Relaxed crystal structures

Pd2As (Fm-3m), relaxed in r2SCAN:
{"group": "Fm-3m", "cell": {"a": 5.874}, "sites": [["As", "4a", 0, 0, 0], ["Pd", "8c", 0.25, 0.25, 0.25]]}

Pd2Sb (Fm-3m), relaxed in r2SCAN:
{"group": "Fm-3m", "cell": {"a": 6.161}, "sites": [["Sb", "4a", 0, 0, 0], ["Pd", "8c", 0.25, 0.25, 0.25]]}

PdSb (Pm-3m), relaxed in r2SCAN:
{"group": "Pm-3m", "cell": {"a": 3.39}, "sites": [["Pd", "1a", 0, 0, 0], ["Sb", "1b", 0.5, 0.5, 0.5]]}

Pd5SbAs (P4/mmm), relaxed in r2SCAN:
{"group": "P4/mmm", "cell": {"a": 4.03, "c": 7.083}, "sites": [["Pd", "1a", 0, 0, 0], ["Pd", "4i", 0, 0.5, 0.2896], ["Sb", "1c", 0.5, 0.5, 0], ["As", "1b", 0, 0, 0.5]]}

Pd2Sb (P63/mmc), relaxed in r2SCAN:
{"group": "P6_3/mmc", "cell": {"a": 4.569, "c": 5.753}, "sites": [["Pd", "2a", 0, 0, 0], ["Pd", "2d", "1/3", "2/3", 0.75], ["Sb", "2c", "1/3", "2/3", 0.25]]}
